Relaxed structures from a DFT study of these cases:
- tricarbonyl(trimethylenemethane)ruthenium adsorbed on a full inhibitor layer of 2,2,6,6-tetramethyl-3,5-heptanedione (enol) (bound by Hthd + NH2* → C11H19O2* + NH3; 1.7 per nm²) on amorphous Si3N4 with 4.3 NH2 and 4.3 NH per nm²
- the reaction [C11H19O2]* + Ru(tmm)(CO)3 → [C11H19O2]Ru(tmm)(CO)2* + CO (Ru(tmm)(CO)3 = tricarbonyl(trimethylenemethane)ruthenium) at a full inhibitor layer of 2,2,6,6-tetramethyl-3,5-heptanedione (enol) (bound by Hthd + NH2* → C11H19O2* + NH3; 1.7 per nm²) on amorphous Si3N4 with 4.3 NH2 and 4.3 NH per nm²
- the reaction N-H* + Ru(tmm)(CO)3 → N-Ru(CO)3(tmm·H)* (Ru(tmm)(CO)3 = tricarbonyl(trimethylenemethane)ruthenium) at a full inhibitor layer of 2,2,6,6-tetramethyl-3,5-heptanedione (enol) (bound by Hthd + NH2* → C11H19O2* + NH3; 1.7 per nm²) on amorphous Si3N4 with 4.3 NH2 and 4.3 NH per nm²
- the reaction Ru(tmm)(CO)3 → Ru(tmm)(CO)2* + CO (Ru(tmm)(CO)3 = tricarbonyl(trimethylenemethane)ruthenium) at a full inhibitor layer of 2,2,6,6-tetramethyl-3,5-heptanedione (enol) (bound by Hthd + NH2* → C11H19O2* + NH3; 1.7 per nm²) on amorphous Si3N4 with 4.3 NH2 and 4.3 NH per nm²
- tricarbonyl(trimethylenemethane)ruthenium adsorbed on a full inhibitor layer of 2,2,6,6-tetramethyl-3,5-heptanedione (enol) (bound by Hthd + NH2* → C11H19O2* + NH3; 1.7 per nm²), less one molecule per cell, on amorphous Si3N4 with 4.3 NH2 and 4.3 NH per nm²
- the reaction N-H* + Ru(tmm)(CO)3 → N-Ru(CO)3(tmm·H)* (Ru(tmm)(CO)3 = tricarbonyl(trimethylenemethane)ruthenium) at a full inhibitor layer of 2,2,6,6-tetramethyl-3,5-heptanedione (enol) (bound by Hthd + NH2* → C11H19O2* + NH3; 1.7 per nm²), less one molecule per cell, on amorphous Si3N4 with 4.3 NH2 and 4.3 NH per nm²
- the reaction Ru(tmm)(CO)3 → Ru(tmm)(CO)2* + CO (Ru(tmm)(CO)3 = tricarbonyl(trimethylenemethane)ruthenium) at a full inhibitor layer of 2,2,6,6-tetramethyl-3,5-heptanedione (enol) (bound by Hthd + NH2* → C11H19O2* + NH3; 1.7 per nm²), less one molecule per cell, on amorphous Si3N4 with 4.3 NH2 and 4.3 NH per nm²
- the reaction [C11H19O2]* + Ru(tmm)(CO)3 → [C11H19O2]Ru(tmm)(CO)2* + CO (Ru(tmm)(CO)3 = tricarbonyl(trimethylenemethane)ruthenium) at a full inhibitor layer of 2,2,6,6-tetramethyl-3,5-heptanedione (enol) (bound by Hthd + NH2* → C11H19O2* + NH3; 1.7 per nm²), less one molecule per cell, on amorphous Si3N4 with 4.3 NH2 and 4.3 NH per nm²

They can include metastable forms and reference structures, such as a clean host or a free molecule. Learned potentials proposed many of the starting structures, and made any amorphous part.

A slab (C28H68N44O6RuSi31), relaxed in r2SCAN+rVV10 with the first 39 atoms held:
178
Lattice="10.7284 0 0 0.5929 10.8538 0 0 0 30" pbc="T T F"
H 2.188 4.547 6
H 5.754 2.33 6.18
H 10.494 4.261 6.169
H 3.997 7.335 6.398
H 6.981 8.052 6.418
H 3.483 2.948 6.589
H 6.258 10.457 6.727
H 5.228 4.859 6.786
Si 1.007 4.577 6.898
H 1.956 8.568 7.009
H 10.335 1.802 7.178
N 3.734 6.919 7.282
Si 5.192 1.868 7.478
N 3.711 2.662 7.536
N 8.811 6.255 7.483
H 2.967 10.382 7.474
N 5.474 0.144 7.553
H 8.732 0.884 7.606
H 11.187 8.916 7.608
N 0.959 6.191 7.706
Si 7.428 7.49 7.714
N 8.138 0.096 7.828
Si 4.791 5.75 7.882
Si 2.231 7.385 7.867
N 10.335 8.554 8.019
N 1.193 3.546 8.275
Si 10.277 6.88 8.401
N 3.258 10.443 8.433
Si 10.619 2.415 8.501
N 6.178 6.616 8.522
Si 6.697 0.455 8.707
N 6.376 2.136 8.839
Si 2.889 3.427 8.774
Si 9.291 9.658 8.783
Si 8.696 4.95 8.914
N 7.897 8.588 8.904
N 9.094 3.269 8.985
N 3.942 4.813 9.137
N 2.371 7.853 9.543
Si 2.249 0.794 9.615
N 0.526 1.138 9.573
Si 3.482 9.257 9.633
Si 7.502 3.031 9.836
N 9.789 5.979 9.781
N 7.271 4.743 9.883
N 3.055 2.267 10.007
N 4.987 8.636 9.977
Si 6.634 8.931 10.022
Si 6.421 6.201 10.22
N 7.102 10.536 10.345
N 9.644 10.505 10.322
Si 3.913 5.094 10.821
N 3.414 10.561 10.806
Si 10.524 0.254 10.912
Si 1.978 7.075 11.116
N 5.005 6.282 11.216
N 6.97 7.638 11.164
N 2.298 5.344 11.291
Si 10.027 5.744 11.431
N 7.804 2.455 11.451
Si 8.424 10.293 11.509
Si 3.63 2.455 11.632
N 4.614 3.793 11.606
Si 4.775 7.954 11.612
N 0.964 9.664 11.603
N 10.512 4.107 11.766
N 0.384 7.037 11.776
N 3.083 8.019 12.112
N 4.73 1.277 12.237
N 10.482 1.345 12.305
Si 9.442 2.777 12.275
Si 4.363 10.718 12.256
Si 1.415 4.252 12.378
N 8.649 5.948 12.432
N 8.964 8.829 12.39
Si 6.449 1.769 12.506
H 5.113 4.003 12.466
Si 10.657 8.555 12.466
N 2.196 2.702 12.613
Si 7.943 7.466 12.571
N 5.223 9.291 12.656
Si 2.167 9.363 12.816
N 7.269 0.307 12.863
H 6.151 9.479 13.01
H 8.633 5.328 13.236
Si 1.268 1.381 13.269
N 2.934 10.847 13.306
H 4.781 6.372 13.598
N 6.264 2.923 13.747
H 7.538 0.001 13.783
N 9.098 3.249 13.913
N 0.934 8.81 13.859
H 7.056 3.479 14.045
N 1.238 4.85 13.981
O 7.029 7.465 13.978
H 0.774 5.745 14.107
H 9.93 3.678 14.319
H 8.804 2.513 14.545
H 5.571 2.776 14.463
H 9.353 0.359 14.618
H 2.056 4.806 14.571
H 4.763 4.939 14.613
C 4.591 6.018 14.605
H 0.967 8.159 14.625
H 3.485 1.913 14.672
H 3.54 6.214 14.825
O 9.862 7.071 14.807
O 0.753 1.611 14.85
H 4.939 8.714 14.936
C 6.905 6.829 15.158
H 9.219 9.687 15.157
C 9.803 10.556 15.476
H 7.144 1.637 15.56
H 3.147 3.404 15.571
C 5.464 6.717 15.645
C 3.439 2.356 15.664
H 10.789 10.182 15.743
H 3.399 10.507 15.674
C 9.339 6.652 15.842
C 4.955 8.15 15.868
H 6.522 0.041 15.985
C 7.92 6.424 15.965
H 4.443 2.327 16.096
H 10.921 4.506 16.054
H 1.384 6.728 16.093
C 1.042 1.618 16.16
C 7.139 0.875 16.338
H 3.938 8.11 16.268
C 2.51 1.599 16.612
H 5.582 8.673 16.595
C 2.924 0.117 16.652
C 8.546 0.375 16.656
H 3.974 0.046 16.947
H 5.722 4.933 16.887
H 7.611 5.96 16.884
C 10.433 4.789 16.987
C 5.323 5.948 16.962
C 0.821 7.026 16.981
H 0.696 8.111 16.958
C 0.09 1.626 17.139
H 9.495 4.24 17.083
C 10.205 6.304 17.061
H 6.672 1.299 17.228
H 4.26 5.869 17.2
C 9.388 1.475 17.289
H 8.438 9.342 17.414
H 2.917 10.428 17.386
H 0.343 4.486 17.816
H 5.807 6.457 17.798
C 9.025 10.185 17.789
H 1.42 6.769 17.857
C 2.721 2.194 18.012
H 0.49 1.892 18.108
H 2.364 3.223 18.078
H 10.009 9.816 18.088
O 8.819 2.098 18.21
H 3.792 2.196 18.226
C 9.532 6.623 18.403
H 9.191 7.655 18.463
H 8.689 5.963 18.605
H 8.533 10.608 18.666
H 2.245 1.608 18.799
H 10.254 6.459 19.205
H 7.008 4.118 19.683
H 6.65 1.696 20.083
C 10.823 3.746 20.225
Ru 9.349 2.598 20.274
O 0.997 4.463 20.334
C 7.707 4.123 20.513
C 10.382 1.056 20.566
O 0.274 0.114 20.808
C 7.345 1.757 20.914
H 8.035 5.095 20.862
C 7.687 3.035 21.434
H 7.402 0.893 21.564
C 8.819 3.014 22.33
H 9.196 3.958 22.705
H 8.927 2.173 23.003

A slab (C18H51N45O5RuSi31), relaxed in r2SCAN+rVV10 with the first 39 atoms held:
151
Lattice="10.7284 0 0 0.5929 10.8538 0 0 0 32.5" pbc="T T F"
H 2.188 4.547 6
H 5.754 2.33 6.18
H 10.494 4.261 6.169
H 3.997 7.335 6.398
H 6.981 8.052 6.418
H 3.483 2.948 6.589
H 6.258 10.457 6.727
H 5.228 4.859 6.786
Si 1.007 4.577 6.898
H 1.956 8.568 7.009
H 10.335 1.802 7.179
N 3.734 6.919 7.282
Si 5.192 1.868 7.478
N 3.711 2.662 7.536
N 8.811 6.255 7.483
H 2.967 10.382 7.474
N 5.474 0.144 7.553
H 8.732 0.884 7.606
H 11.187 8.916 7.608
N 0.959 6.191 7.706
Si 7.428 7.49 7.714
N 8.138 0.096 7.828
Si 4.791 5.75 7.882
Si 2.231 7.385 7.867
N 10.335 8.554 8.019
N 1.193 3.546 8.275
Si 10.277 6.88 8.401
N 3.258 10.443 8.433
Si 10.619 2.415 8.501
N 6.178 6.616 8.522
Si 6.697 0.455 8.707
N 6.376 2.136 8.839
Si 2.889 3.427 8.774
Si 9.291 9.658 8.783
Si 8.696 4.95 8.914
N 7.897 8.588 8.904
N 9.094 3.269 8.985
N 3.942 4.813 9.137
N 2.371 7.853 9.543
Si 2.254 0.797 9.613
N 0.533 1.136 9.56
Si 3.473 9.261 9.64
Si 7.499 3.029 9.848
N 9.785 5.982 9.783
N 7.278 4.749 9.903
N 3.066 2.266 10.005
N 4.975 8.641 9.991
Si 6.623 8.932 10.006
Si 6.405 6.201 10.217
N 7.096 10.534 10.34
N 9.644 10.518 10.307
Si 3.923 5.073 10.827
N 3.398 10.565 10.814
Si 10.523 0.258 10.894
Si 2.004 7.062 11.108
N 6.93 7.643 11.149
N 4.997 6.27 11.225
N 2.306 5.329 11.282
Si 10.044 5.752 11.434
N 7.792 2.464 11.47
Si 8.424 10.293 11.494
Si 3.639 2.439 11.634
N 4.629 3.775 11.622
Si 4.796 7.944 11.631
N 0.96 9.669 11.607
N 10.513 4.109 11.751
N 0.415 7.033 11.751
N 3.085 8.011 12.132
N 4.717 1.251 12.246
N 10.475 1.349 12.269
Si 9.441 2.782 12.277
N 8.971 8.809 12.305
Si 4.335 10.699 12.276
Si 1.418 4.241 12.362
Si 10.642 8.546 12.405
Si 6.444 1.732 12.534
H 5.104 3.996 12.495
N 8.762 6.04 12.531
N 2.194 2.69 12.596
Si 7.896 7.49 12.563
N 5.223 9.284 12.701
Si 2.138 9.34 12.833
N 7.239 0.249 12.866
H 6.184 9.582 12.865
H 8.434 5.256 13.085
Si 1.249 1.371 13.224
N 2.905 10.819 13.328
H 7.756 0.158 13.741
N 6.267 2.83 13.83
N 9.111 3.219 13.92
N 0.861 8.77 13.859
N 1.273 4.863 13.966
N 6.969 7.399 13.99
H 0.936 5.812 14.063
H 7.112 3.285 14.165
H 6.232 8.036 14.244
H 9.892 3.76 14.289
H 9.008 2.403 14.522
H 5.627 2.583 14.57
H 2.048 4.707 14.593
H 0.96 8.117 14.622
H 3.019 6.909 14.663
O 0.833 1.662 14.812
H 7.364 6.935 14.793
H 3.513 1.929 14.882
O 9.008 0.526 15.13
H 4.193 4.845 15.155
C 3.491 7.378 15.518
H 7.668 9.675 15.456
H 3.385 8.452 15.589
H 9.583 8.1 15.658
H 4.12 10.442 15.735
H 2.699 3.204 15.796
C 1.085 0.968 15.927
C 3.246 2.268 15.884
C 4.642 5.33 16.013
C 4.66 6.756 16.053
C 10.116 10.794 16.081
H 4.162 2.463 16.447
C 0.167 0.145 16.495
H 5.444 4.783 16.496
C 7.801 9.954 16.502
H 6.843 0.122 16.627
C 2.422 1.228 16.631
C 9.746 8.396 16.697
C 3.84 10.793 16.73
H 10.81 8.288 16.924
C 9.26 9.834 16.93
O 0.483 4.97 16.987
C 1.521 5.43 17.126
H 7.189 9.288 17.113
H 3.284 10.008 17.243
H 4.159 0.137 17.299
C 5.174 7.325 17.258
H 9.192 7.709 17.344
H 5.102 8.395 17.401
H 1.073 10.5 17.401
Ru 3.202 6.287 17.471
H 5.991 6.826 17.765
H 1.506 2.639 18.023
C 2.139 1.751 18.051
C 9.377 10.186 18.421
H 3.082 2.012 18.538
C 2.406 7.681 18.497
H 8.548 0.384 18.597
H 1.64 1 18.664
H 10.371 9.987 18.822
C 3.689 5.169 18.942
H 8.666 9.581 18.989
O 1.971 8.536 19.125
O 4.029 4.487 19.796

A slab (C18H51N45O5RuSi31), relaxed in r2SCAN+rVV10 with the first 39 atoms held:
151
Lattice="10.7284 0 0 0.5929 10.8538 0 0 0 32.5" pbc="T T F"
H 2.188 4.547 6
H 5.754 2.33 6.18
H 10.494 4.261 6.169
H 3.997 7.335 6.398
H 6.981 8.052 6.418
H 3.483 2.948 6.589
H 6.258 10.457 6.727
H 5.228 4.859 6.786
Si 1.007 4.577 6.898
H 1.956 8.568 7.009
H 10.335 1.802 7.179
N 3.734 6.919 7.282
Si 5.192 1.868 7.478
N 3.711 2.662 7.536
N 8.811 6.255 7.483
H 2.967 10.382 7.474
N 5.474 0.144 7.553
H 8.732 0.884 7.606
H 11.187 8.916 7.608
N 0.959 6.191 7.706
Si 7.428 7.49 7.714
N 8.138 0.096 7.828
Si 4.791 5.75 7.882
Si 2.231 7.385 7.867
N 10.335 8.554 8.019
N 1.193 3.546 8.275
Si 10.277 6.88 8.401
N 3.258 10.443 8.433
Si 10.619 2.415 8.501
N 6.178 6.616 8.522
Si 6.697 0.455 8.707
N 6.376 2.136 8.839
Si 2.889 3.427 8.774
Si 9.291 9.658 8.783
Si 8.696 4.95 8.914
N 7.897 8.588 8.904
N 9.094 3.269 8.985
N 3.942 4.813 9.137
N 2.371 7.853 9.543
Si 2.253 0.796 9.613
N 0.532 1.136 9.561
Si 3.473 9.262 9.64
Si 7.498 3.029 9.848
N 9.786 5.98 9.783
N 7.28 4.749 9.906
N 3.067 2.263 10.001
N 4.974 8.642 9.992
Si 6.623 8.932 10.006
Si 6.405 6.201 10.216
N 7.101 10.532 10.341
N 9.649 10.513 10.308
Si 3.928 5.072 10.828
N 3.393 10.564 10.815
Si 10.526 0.258 10.899
Si 2.007 7.063 11.113
N 6.94 7.64 11.142
N 4.998 6.273 11.226
N 2.313 5.33 11.296
Si 10.043 5.752 11.433
N 7.794 2.457 11.467
Si 8.429 10.288 11.494
Si 3.648 2.442 11.624
N 4.651 3.768 11.599
Si 4.79 7.946 11.632
N 0.956 9.674 11.627
N 0.412 7.035 11.746
N 10.508 4.108 11.756
N 3.084 8.013 12.142
N 4.718 1.249 12.241
N 10.481 1.355 12.271
Si 9.438 2.778 12.274
N 8.975 8.806 12.312
Si 4.329 10.702 12.28
Si 1.414 4.245 12.368
Si 10.646 8.541 12.414
Si 6.445 1.724 12.531
H 5.104 3.997 12.48
N 8.767 6.041 12.54
N 2.206 2.702 12.59
Si 7.897 7.49 12.556
N 5.223 9.289 12.695
Si 2.136 9.341 12.848
H 6.184 9.593 12.848
N 7.245 0.244 12.866
H 8.418 5.249 13.069
Si 1.258 1.385 13.222
N 2.898 10.826 13.332
H 7.743 0.13 13.748
N 6.276 2.812 13.829
N 9.1 3.206 13.923
N 0.867 8.746 13.876
N 1.22 4.879 13.973
H 0.754 5.779 13.993
N 6.946 7.404 13.97
H 7.111 3.275 14.174
H 6.243 8.085 14.207
H 9.9 3.719 14.294
H 8.995 2.378 14.509
H 5.581 2.621 14.533
H 2.082 4.958 14.494
O 4.306 5.139 14.478
H 1.008 8.03 14.574
O 0.84 1.749 14.79
H 7.326 6.954 14.787
H 3.323 2.45 14.887
O 9.066 0.484 15.174
H 3.844 0.849 15.434
C 4.56 5.585 15.5
H 8.033 9.267 15.579
C 3.532 1.839 15.767
C 1.098 1.203 15.979
C 9.619 0.012 16.164
O 4.874 9.199 16.156
H 4.356 2.301 16.319
H 1.601 3.78 16.266
H 10.112 8.054 16.269
H 7.473 5.114 16.392
H 7.485 10.685 16.47
C 0.236 0.348 16.585
C 4.949 8.129 16.555
C 8.018 9.736 16.565
C 2.317 1.764 16.697
C 1.929 3.193 17.124
C 7.212 5.902 17.091
H 7.829 6.792 17.063
C 9.425 9.936 17.109
Ru 5.006 6.33 17.201
C 10.137 8.583 17.224
H 7.451 9.097 17.246
H 11.18 8.688 17.527
H 1.141 10.809 17.539
H 5.909 3.635 17.552
H 2.797 3.678 17.577
H 3.493 10.773 17.702
C 2.697 0.964 17.943
H 1.119 3.174 17.857
C 3.238 6.394 17.919
H 9.638 7.962 17.975
C 5.671 4.446 18.23
C 6.579 5.545 18.321
H 8.309 0.743 18.423
H 3.605 1.392 18.375
O 2.189 6.436 18.378
C 9.333 10.595 18.495
H 1.921 1.007 18.709
H 10.304 10.678 18.985
H 5.072 4.186 19.095
C 6.13 6.645 19.118
H 6.721 7.553 19.13
H 8.685 9.994 19.139
H 5.55 6.441 20.009

A slab (C11H45N45O2Si31), relaxed in r2SCAN+rVV10 with the first 39 atoms held:
134
Lattice="10.7284 0 0 0.5929 10.8538 0 0 0 27.5" pbc="T T F"
H 2.188 4.547 6
H 5.754 2.33 6.18
H 10.494 4.261 6.169
H 3.997 7.335 6.398
H 6.981 8.052 6.417
H 3.483 2.948 6.589
H 6.258 10.457 6.727
H 5.228 4.859 6.786
Si 1.007 4.577 6.898
H 1.956 8.568 7.009
H 10.335 1.802 7.178
N 3.734 6.919 7.282
Si 5.192 1.868 7.478
N 3.711 2.662 7.536
N 8.811 6.255 7.483
H 2.967 10.382 7.474
N 5.474 0.144 7.553
H 8.732 0.884 7.605
H 11.187 8.916 7.608
N 0.959 6.191 7.706
Si 7.428 7.49 7.714
N 8.138 0.096 7.828
Si 4.791 5.75 7.882
Si 2.231 7.385 7.867
N 10.335 8.554 8.019
N 1.193 3.546 8.275
Si 10.277 6.88 8.401
N 3.258 10.443 8.433
Si 10.619 2.415 8.501
N 6.178 6.616 8.522
Si 6.697 0.455 8.707
N 6.376 2.136 8.839
Si 2.889 3.427 8.774
Si 9.291 9.658 8.783
Si 8.696 4.95 8.914
N 7.897 8.588 8.904
N 9.094 3.269 8.985
N 3.942 4.813 9.137
N 2.371 7.853 9.543
Si 2.253 0.796 9.612
N 0.533 1.136 9.559
Si 3.473 9.26 9.638
Si 7.499 3.03 9.847
N 9.786 5.981 9.784
N 7.278 4.749 9.903
N 3.063 2.266 10.005
N 4.975 8.641 9.989
Si 6.622 8.933 10.005
Si 6.406 6.201 10.217
N 7.095 10.534 10.339
N 9.643 10.517 10.306
Si 3.923 5.074 10.827
N 3.398 10.563 10.811
Si 10.522 0.26 10.893
Si 2.006 7.063 11.11
N 4.997 6.271 11.224
N 6.929 7.644 11.151
N 2.307 5.33 11.285
Si 10.045 5.755 11.437
N 7.794 2.465 11.467
Si 8.423 10.294 11.493
Si 3.637 2.442 11.634
N 4.629 3.776 11.62
Si 4.796 7.945 11.63
N 0.959 9.672 11.607
N 10.518 4.116 11.767
N 0.415 7.037 11.752
N 3.086 8.011 12.135
N 4.716 1.252 12.242
N 10.473 1.352 12.266
Si 9.441 2.785 12.276
N 8.971 8.811 12.309
Si 4.335 10.699 12.272
Si 1.423 4.248 12.377
Si 10.643 8.549 12.405
Si 6.442 1.736 12.529
H 5.098 3.997 12.495
N 8.761 6.043 12.532
N 2.194 2.692 12.602
Si 7.893 7.492 12.565
N 5.224 9.287 12.698
Si 2.14 9.341 12.83
N 7.235 0.252 12.861
H 6.184 9.587 12.86
H 8.437 5.26 13.089
Si 1.249 1.371 13.219
N 2.904 10.822 13.32
H 7.747 0.164 13.739
N 6.266 2.835 13.821
N 9.107 3.226 13.917
N 0.864 8.773 13.861
N 1.303 4.88 13.987
H 0.987 5.841 14.036
N 6.965 7.399 13.995
H 7.106 3.296 14.156
H 6.231 8.042 14.244
H 9.893 3.758 14.288
H 8.989 2.414 14.521
H 2.143 4.788 14.544
H 5.613 2.607 14.555
H 0.977 8.1 14.603
O 0.81 1.644 14.807
H 3.566 1.694 14.838
H 7.388 6.973 14.805
O 8.924 0.583 15.172
H 7.612 9.706 15.466
H 2.845 3.05 15.713
H 9.585 8.165 15.666
H 3.892 10.189 15.693
C 3.317 2.074 15.829
C 1.046 0.947 15.92
C 10.039 10.844 16.114
H 4.245 2.203 16.394
C 0.093 0.183 16.516
C 7.73 9.965 16.518
C 2.415 1.107 16.593
H 6.751 0.123 16.658
C 9.701 8.44 16.717
C 3.71 10.597 16.689
H 10.756 8.339 16.984
C 9.19 9.868 16.955
H 7.122 9.275 17.111
H 4.67 10.72 17.198
H 9.127 7.736 17.326
H 3.115 9.878 17.256
H 0.996 10.532 17.419
C 2.2 1.673 18.009
H 1.67 2.627 17.971
C 9.293 10.215 18.447
H 3.17 1.836 18.486
H 8.442 0.407 18.628
H 1.625 0.99 18.636
H 10.291 10.037 18.849
H 8.596 9.592 19.013

A slab (C11H45N45O2Si31), relaxed in r2SCAN+rVV10 with the first 39 atoms held:
134
Lattice="10.7284 0 0 0.5929 10.8538 0 0 0 27.5" pbc="T T F"
H 2.188 4.547 6
H 5.754 2.33 6.18
H 10.494 4.261 6.169
H 3.997 7.335 6.398
H 6.981 8.052 6.417
H 3.483 2.948 6.589
H 6.258 10.457 6.727
H 5.228 4.859 6.786
Si 1.007 4.577 6.898
H 1.956 8.568 7.009
H 10.335 1.802 7.178
N 3.734 6.919 7.282
Si 5.192 1.868 7.478
N 3.711 2.662 7.536
N 8.811 6.255 7.483
H 2.967 10.382 7.474
N 5.474 0.144 7.553
H 8.732 0.884 7.605
H 11.187 8.916 7.608
N 0.959 6.191 7.706
Si 7.428 7.49 7.714
N 8.138 0.096 7.828
Si 4.791 5.75 7.882
Si 2.231 7.385 7.867
N 10.335 8.554 8.019
N 1.193 3.546 8.275
Si 10.277 6.88 8.401
N 3.258 10.443 8.433
Si 10.619 2.415 8.501
N 6.178 6.616 8.522
Si 6.697 0.455 8.707
N 6.376 2.136 8.839
Si 2.889 3.427 8.774
Si 9.291 9.658 8.783
Si 8.696 4.95 8.914
N 7.897 8.588 8.904
N 9.094 3.269 8.985
N 3.942 4.813 9.137
N 2.371 7.853 9.543
Si 2.252 0.796 9.612
N 0.531 1.135 9.56
Si 3.473 9.261 9.639
Si 7.5 3.03 9.847
N 9.787 5.978 9.785
N 7.278 4.749 9.903
N 3.063 2.265 10.003
N 4.974 8.642 9.991
Si 6.622 8.932 10.005
Si 6.406 6.202 10.217
N 7.096 10.533 10.337
N 9.644 10.515 10.307
Si 3.924 5.074 10.826
N 3.392 10.563 10.814
Si 10.522 0.259 10.895
Si 2.005 7.063 11.109
N 6.933 7.643 11.149
N 4.997 6.272 11.224
N 2.307 5.33 11.282
Si 10.045 5.755 11.438
N 7.794 2.466 11.469
Si 8.423 10.292 11.493
Si 3.64 2.44 11.63
N 4.631 3.775 11.618
Si 4.793 7.945 11.631
N 0.957 9.672 11.615
N 10.518 4.116 11.777
N 0.414 7.036 11.75
N 3.085 8.01 12.137
N 4.716 1.249 12.239
N 10.475 1.354 12.267
Si 9.44 2.783 12.278
N 8.971 8.811 12.313
Si 4.331 10.701 12.277
Si 1.427 4.248 12.374
Si 10.643 8.546 12.409
Si 6.44 1.732 12.53
H 5.1 3.997 12.493
N 8.761 6.043 12.534
N 2.199 2.692 12.598
Si 7.892 7.492 12.565
N 5.222 9.288 12.698
Si 2.138 9.339 12.837
N 7.235 0.249 12.861
H 6.183 9.588 12.856
H 8.433 5.259 13.087
Si 1.249 1.373 13.222
N 2.898 10.821 13.327
H 7.755 0.157 13.734
N 6.262 2.829 13.825
N 9.101 3.217 13.923
N 0.867 8.759 13.866
N 1.329 4.886 13.987
H 1.001 5.844 14.031
N 6.961 7.396 13.994
H 7.1 3.291 14.163
H 6.226 8.039 14.242
H 9.887 3.744 14.3
H 8.987 2.398 14.517
H 2.195 4.821 14.509
H 5.606 2.596 14.554
H 0.991 8.07 14.592
O 0.823 1.703 14.8
H 7.382 6.967 14.803
H 3.32 2.316 14.947
O 9.03 0.489 15.084
H 3.823 0.697 15.446
H 7.688 9.684 15.44
H 9.635 8.131 15.659
C 3.51 1.677 15.811
C 1.049 1.083 15.961
C 10.123 10.809 16.07
H 4.328 2.112 16.392
H 1.604 3.622 16.38
C 0.155 0.224 16.52
C 7.806 9.961 16.487
H 6.837 0.126 16.61
C 2.278 1.574 16.717
C 9.759 8.418 16.705
C 9.265 9.854 16.927
H 10.814 8.309 16.971
H 7.19 9.289 17.091
C 1.907 2.987 17.214
H 9.179 7.729 17.327
H 1.041 10.63 17.455
H 3.404 10.515 17.613
H 2.77 3.438 17.71
C 2.629 0.694 17.918
H 1.082 2.939 17.928
H 3.541 1.074 18.384
C 9.368 10.211 18.417
H 8.547 0.412 18.589
H 1.845 0.704 18.677
H 10.357 10.005 18.828
H 8.648 9.613 18.981

A slab (C18H51N45O5RuSi31), relaxed in r2SCAN+rVV10 with the first 39 atoms held:
151
Lattice="10.7284 0 0 0.5929 10.8538 0 0 0 32.5" pbc="T T F"
H 2.188 4.547 6
H 5.754 2.33 6.18
H 10.494 4.261 6.169
H 3.997 7.335 6.398
H 6.981 8.052 6.418
H 3.483 2.948 6.589
H 6.258 10.457 6.727
H 5.228 4.859 6.786
Si 1.007 4.577 6.898
H 1.956 8.568 7.009
H 10.335 1.802 7.179
N 3.734 6.919 7.282
Si 5.192 1.868 7.478
N 3.711 2.662 7.536
N 8.811 6.255 7.483
H 2.967 10.382 7.474
N 5.474 0.144 7.553
H 8.732 0.884 7.606
H 11.187 8.916 7.608
N 0.959 6.191 7.706
Si 7.428 7.49 7.714
N 8.138 0.096 7.828
Si 4.791 5.75 7.882
Si 2.231 7.385 7.867
N 10.335 8.554 8.019
N 1.193 3.546 8.275
Si 10.277 6.88 8.401
N 3.258 10.443 8.433
Si 10.619 2.415 8.501
N 6.178 6.616 8.522
Si 6.697 0.455 8.707
N 6.376 2.136 8.839
Si 2.889 3.427 8.774
Si 9.291 9.658 8.783
Si 8.696 4.95 8.914
N 7.897 8.588 8.904
N 9.094 3.269 8.985
N 3.942 4.813 9.137
N 2.371 7.853 9.543
Si 2.257 0.796 9.607
N 0.54 1.142 9.558
Si 3.475 9.261 9.638
N 9.773 5.992 9.794
Si 7.499 3.026 9.85
N 7.279 4.748 9.908
N 3.071 2.262 9.994
N 4.976 8.634 9.99
Si 6.621 8.932 10.012
Si 6.407 6.2 10.222
N 7.104 10.533 10.333
N 9.661 10.538 10.289
Si 3.925 5.075 10.824
N 3.4 10.564 10.804
Si 10.539 0.263 10.896
Si 2.005 7.07 11.114
N 4.997 6.276 11.229
N 6.932 7.644 11.179
N 2.312 5.338 11.284
Si 10.031 5.763 11.449
N 7.795 2.446 11.466
Si 8.445 10.306 11.466
Si 3.642 2.439 11.616
N 4.645 3.767 11.594
Si 4.775 7.953 11.638
N 0.979 9.673 11.605
N 10.509 4.127 11.777
N 0.417 7.028 11.765
N 3.078 8.016 12.147
N 4.714 1.243 12.22
N 9.01 8.82 12.24
N 10.481 1.363 12.266
Si 9.437 2.784 12.27
Si 4.32 10.704 12.271
Si 1.428 4.259 12.37
Si 10.667 8.555 12.401
Si 6.436 1.694 12.516
H 5.079 3.981 12.486
N 2.2 2.706 12.575
N 8.724 6.052 12.55
Si 7.939 7.541 12.557
N 5.223 9.296 12.681
H 6.183 9.619 12.774
N 7.232 0.21 12.851
Si 2.137 9.353 12.867
Si 1.258 1.393 13.223
H 8.52 5.296 13.199
N 2.896 10.845 13.313
H 5.727 5.312 13.632
H 7.787 0.166 13.71
N 6.277 2.715 13.846
N 9.087 3.259 13.904
N 0.848 8.786 13.863
N 1.334 4.902 13.981
H 1.22 5.907 14.038
H 3.986 5.628 14.13
H 7.03 3.297 14.173
N 7.31 7.837 14.216
H 9.919 3.691 14.305
H 7.08 8.827 14.274
C 5.021 5.506 14.428
H 8.849 2.474 14.506
H 5.49 2.662 14.47
H 2.086 4.614 14.594
H 0.928 8.205 14.681
O 0.867 1.792 14.781
H 8.161 7.752 14.774
O 9.135 0.422 14.988
H 3.294 2.542 14.963
H 7.474 4.794 15.33
H 3.783 0.887 15.351
C 4.403 8.302 15.528
O 3.408 8.892 15.526
C 3.507 1.851 15.781
C 5.352 5.081 15.751
Ru 5.799 7.084 15.765
H 6.74 0.827 15.858
C 1.048 1.276 16.005
O 9.932 6.695 16.006
C 6.742 5.068 16.083
H 7.596 9.947 16.079
C 9.43 0.43 16.182
H 4.358 2.24 16.347
C 9.989 5.632 16.381
C 6.99 0.058 16.591
H 1.658 3.793 16.566
H 3.459 5.796 16.563
C 0.058 0.62 16.657
C 2.315 1.715 16.731
C 4.515 5.66 16.773
H 7.027 4.871 17.11
H 8.058 2.503 17.23
H 6.2 0.02 17.345
C 8.334 0.34 17.255
C 1.993 3.096 17.336
C 6.42 7.848 17.365
H 3.425 10.59 17.479
H 0.256 0.365 17.685
H 2.886 3.506 17.814
H 4.758 5.47 17.813
H 9.369 9.128 17.796
C 2.706 0.751 17.856
C 8.269 1.71 17.953
H 1.199 3.015 18.081
H 3.654 1.079 18.287
C 9.248 10.1 18.28
O 6.661 8.172 18.447
H 9.204 1.951 18.461
H 1.975 0.737 18.667
H 7.466 1.704 18.695
H 10.156 10.317 18.845
H 8.426 10.012 18.99
